Relaxed surfaces of ScTiN2 (R-3m)

Miller indices refer to the conventional cell with roughly a = 3.1 Å, c = 15.2 Å. A slab's termination, or an adsorbate's site, needn't be the most stable one. Unless it was free, the lattice is the bulk crystal's, which may come from another functional.

A (10-14) slab (8 N, 4 Sc and 4 Ti atoms), relaxed in r2SCAN:
16
Lattice="3.0683 0 0 0 6.1699 0 0 0 21.5061" pbc="T T F"
Sc 1.534 1.585 7.504
N 0 3.224 7.471
N 0 6.146 7.503
Ti 1.534 4.695 7.662
N 1.534 1.531 9.647
N 1.534 4.711 9.6
Ti 0 0.075 9.709
Sc 0 3.087 9.691
Ti 1.534 1.517 11.797
Sc 1.534 4.675 11.815
N 0 0.062 11.859
N 0 3.051 11.906
Ti 0 3.067 13.844
Sc 0 0.008 14.002
N 1.534 1.617 14.003
N 1.534 4.538 14.035

A (10-14) slab with O added as an adsorbate (16 N, 1 O, 8 Sc and 8 Ti atoms), relaxed in r2SCAN with the first 16 atoms held:
33
Lattice="6.1366 0 0 0 6.1699 0 0 0 21.5061" pbc="T T F"
N 0 3.224 6.221
N 3.068 3.224 6.221
Sc 1.534 1.585 6.254
Sc 4.602 1.585 6.254
N 0 6.146 6.253
N 3.068 6.146 6.253
Ti 1.534 4.695 6.412
Ti 4.602 4.695 6.412
N 1.534 1.531 8.397
N 4.602 1.531 8.397
Sc 0 3.087 8.441
Sc 3.068 3.087 8.441
N 1.534 4.711 8.35
N 4.602 4.711 8.35
Ti 0 0.075 8.459
Ti 3.068 0.075 8.459
N 0 0.081 10.637
N 3.068 0.083 10.585
Ti 1.493 1.567 10.614
Ti 4.643 1.567 10.614
N 0 3.027 10.565
Sc 1.506 4.653 10.61
Sc 4.631 4.653 10.61
N 3.068 3.065 10.665
Ti 3.068 3.097 12.617
N 1.57 1.619 12.694
N 4.566 1.619 12.694
Sc 0 0.043 12.811
Sc 3.068 0.01 12.794
N 1.571 4.594 12.787
N 4.565 4.594 12.787
Ti 0 3.117 13.18
O 0 2.98 14.808

A (10-14) slab with O added as an adsorbate (16 N, 1 O, 8 Sc and 8 Ti atoms), relaxed in r2SCAN with the first 16 atoms held:
33
Lattice="6.1366 0 0 0 6.1699 0 0 0 21.5061" pbc="T T F"
N 0 3.224 6.221
N 3.068 3.224 6.221
Sc 1.534 1.585 6.254
Sc 4.602 1.585 6.254
N 0 6.146 6.253
N 3.068 6.146 6.253
Ti 1.534 4.695 6.412
Ti 4.602 4.695 6.412
N 1.534 1.531 8.397
N 4.602 1.531 8.397
Sc 0 3.087 8.441
Sc 3.068 3.087 8.441
N 1.534 4.711 8.35
N 4.602 4.711 8.35
Ti 0 0.075 8.459
Ti 3.068 0.075 8.459
N 0.002 0.075 10.599
N 3.067 0.075 10.599
Ti 1.534 1.493 10.598
Ti 4.602 1.491 10.602
N 3.088 3.049 10.637
N 6.117 3.049 10.637
Sc 1.534 4.697 10.587
Sc 4.602 4.716 10.633
N 1.534 1.692 12.572
Ti 0.003 3.064 12.58
Ti 3.065 3.063 12.58
N 1.534 4.401 12.67
N 4.602 1.6 12.757
N 4.603 4.499 12.833
Sc 0.117 6.151 13.163
Sc 2.952 6.151 13.163
O 1.534 0.035 14.478

A (10-14) slab (16 N, 8 Sc and 8 Ti atoms), relaxed in r2SCAN with the first 16 atoms held:
32
Lattice="6.1366 0 0 0 6.1699 0 0 0 21.5061" pbc="T T F"
N 0 3.224 6.221
N 3.068 3.224 6.221
Sc 1.534 1.585 6.254
Sc 4.602 1.585 6.254
N 0 6.146 6.253
N 3.068 6.146 6.253
Ti 1.534 4.695 6.412
Ti 4.602 4.695 6.412
N 1.534 1.531 8.397
N 4.602 1.531 8.397
Sc 0 3.087 8.441
Sc 3.068 3.087 8.441
N 1.534 4.711 8.35
N 4.602 4.711 8.35
Ti 0 0.075 8.459
Ti 3.068 0.075 8.459
Ti 1.534 1.514 10.543
Ti 4.603 1.514 10.543
N 0 0.061 10.611
N 3.068 0.061 10.61
Sc 1.534 4.677 10.564
Sc 4.603 4.677 10.564
N 0 3.051 10.659
N 3.068 3.052 10.659
Ti 0 3.066 12.594
Ti 3.068 3.067 12.594
Sc 0 0.007 12.754
Sc 3.068 0.008 12.754
N 1.534 1.616 12.752
N 4.602 1.616 12.752
N 1.534 4.538 12.783
N 4.603 4.538 12.783
